Relaxed structures: Fm-3m NdSe(100) on R-3m SrNiF6(11-20)

3 cells of NdSe(100) on 2 of SrNiF6(11-20), with [001] along [1-102]; the film is strained by +4.5% and −3.5% in the plane and +0.1% along its normal. The learned potential PET-MAD placed the film on the substrate, for up to three pairs of terminations. DFT then relaxed up to 6 Å on each side of the interface, with the rest of the substrate held and the rest of the film rigid, and the same atoms of each slab alone.

The interface (72 F, 12 Nd, 12 Ni, 12 Se and 12 Sr atoms), relaxed in r2SCAN+rVV10:
120
Lattice="-1.4806 5.8058 0 -9.246 0 0 0 0 46.08" pbc="T T F"
F -5.859 0.705 6.603
F -1.236 0.705 6.603
F -9.523 5.128 6.621
F -4.9 5.128 6.621
Ni -6.937 0.008 7.807
Ni -2.314 0.008 7.807
F -7.752 1.595 7.803
F -3.129 1.595 7.803
F -7.602 4.227 7.777
F -2.979 4.227 7.777
Sr -5.367 2.912 8.011
Sr -0.744 2.912 8.011
F -5.825 0.639 9.073
F -1.202 0.639 9.073
F -9.503 5.171 9.088
F -4.88 5.171 9.088
F -8.801 2.3 10.227
F -4.178 2.3 10.227
F -6.566 3.526 10.218
F -1.943 3.526 10.218
Sr -4.629 0.003 11.416
Sr -0.006 0.003 11.416
F -6.929 1.299 11.441
F -2.306 1.299 11.441
Ni -7.677 2.907 11.457
Ni -3.054 2.907 11.457
F -8.422 4.515 11.454
F -3.8 4.515 11.454
F -8.809 2.296 12.678
F -4.186 2.296 12.678
F -6.541 3.51 12.678
F -1.918 3.51 12.678
F -5.8 0.607 13.744
F -1.177 0.607 13.744
F -9.549 5.199 13.744
F -4.926 5.199 13.744
Ni -6.934 0 14.971
Ni -2.311 0 14.971
F -7.67 1.619 14.971
F -3.047 1.619 14.971
Sr -5.363 2.903 14.971
Sr -0.74 2.903 14.971
F -7.68 4.187 14.971
F -3.057 4.187 14.971
F -5.8 0.607 16.199
F -1.177 0.607 16.199
F -9.549 5.199 16.199
F -4.926 5.199 16.199
F -8.809 2.296 17.265
F -4.186 2.296 17.265
F -6.541 3.51 17.265
F -1.918 3.51 17.265
Sr -4.623 0 18.492
Sr 0 0 18.492
F -6.939 1.284 18.492
F -2.316 1.284 18.492
Ni -7.675 2.903 18.492
Ni -3.052 2.903 18.492
F -8.41 4.521 18.492
F -3.787 4.521 18.492
F -8.809 2.296 19.72
F -4.186 2.296 19.72
F -6.541 3.51 19.72
F -1.918 3.51 19.72
F -5.8 0.607 20.786
F -1.177 0.607 20.786
F -9.549 5.199 20.786
F -4.926 5.199 20.786
Sr -5.386 2.916 21.816
Sr -0.753 2.873 21.826
Ni -6.908 0.013 22.039
F -7.737 1.604 22.102
F -3.011 4.142 22.055
F -7.574 4.229 22.079
Ni -3.782 5.759 22.052
F -3.09 1.562 22.166
F -5.776 0.823 23.32
F -4.89 5.036 23.336
F -9.442 5.078 23.317
F -1.167 0.529 23.355
F -1.732 2.948 24.32
F -6.481 3.536 24.839
Sr -4.627 0.133 25.226
Sr -1.538 5.172 25.194
F -9.213 1.732 25.694
Ni -1.72 2.094 25.895
F -3.49 2.228 26.023
F -8.385 4.596 26.2
F -3.838 5.343 26.239
Ni -7.424 3.059 26.254
F -6.451 1.502 26.523
F -1.546 1.577 27.728
F -1.838 4.368 27.749
F -4.481 0.347 27.852
F -8.161 2.569 27.932
F -5.184 3.48 27.907
Nd -3.92 5.276 28.46
Nd -6.085 1.642 28.811
Nd -9.878 3.229 29.31
Se -8.984 0.418 30.192
Se -3.376 2.419 30.225
Se -7.166 4.365 30.232
Nd -9.083 0.434 33.024
Nd -3.424 2.376 33.036
Nd -6.99 4.321 32.994
Se -6.253 1.417 33.116
Se -9.831 3.332 33.079
Se -4.155 5.282 33.117
Se -9.087 0.44 36.077
Nd -6.253 1.408 36.104
Se -3.417 2.375 36.077
Nd -9.829 3.343 36.104
Se -6.992 4.31 36.077
Nd -4.158 5.279 36.104
Nd -9.088 0.44 38.982
Nd -3.418 2.375 38.982
Nd -6.994 4.31 38.982
Se -6.251 1.407 39.285
Se -9.826 3.342 39.285
Se -4.156 5.277 39.285

The strained slab of Fm-3m NdSe(100) alone (12 Nd and 12 Se atoms), relaxed in r2SCAN+rVV10:
24
Lattice="-1.4806 5.8058 0 -9.246 0 0 0 0 23.04" pbc="T T F"
Se -9.071 0.432 6.932
Se -3.4 2.367 6.932
Se -6.976 4.302 6.932
Nd -6.235 1.399 7.261
Nd -9.811 3.334 7.261
Nd -4.141 5.269 7.261
Nd -9.071 0.429 9.996
Nd -3.401 2.365 9.996
Nd -6.976 4.3 9.996
Se -6.236 1.397 10.112
Se -9.812 3.332 10.112
Se -4.141 5.268 10.112
Se -9.071 0.426 13.021
Nd -6.236 1.394 13.048
Se -3.401 2.361 13.021
Nd -9.812 3.329 13.048
Se -6.976 4.296 13.021
Nd -4.142 5.265 13.048
Nd -9.072 0.426 15.926
Nd -3.402 2.361 15.926
Nd -6.977 4.296 15.926
Se -6.235 1.393 16.229
Se -9.81 3.328 16.229
Se -4.14 5.263 16.229
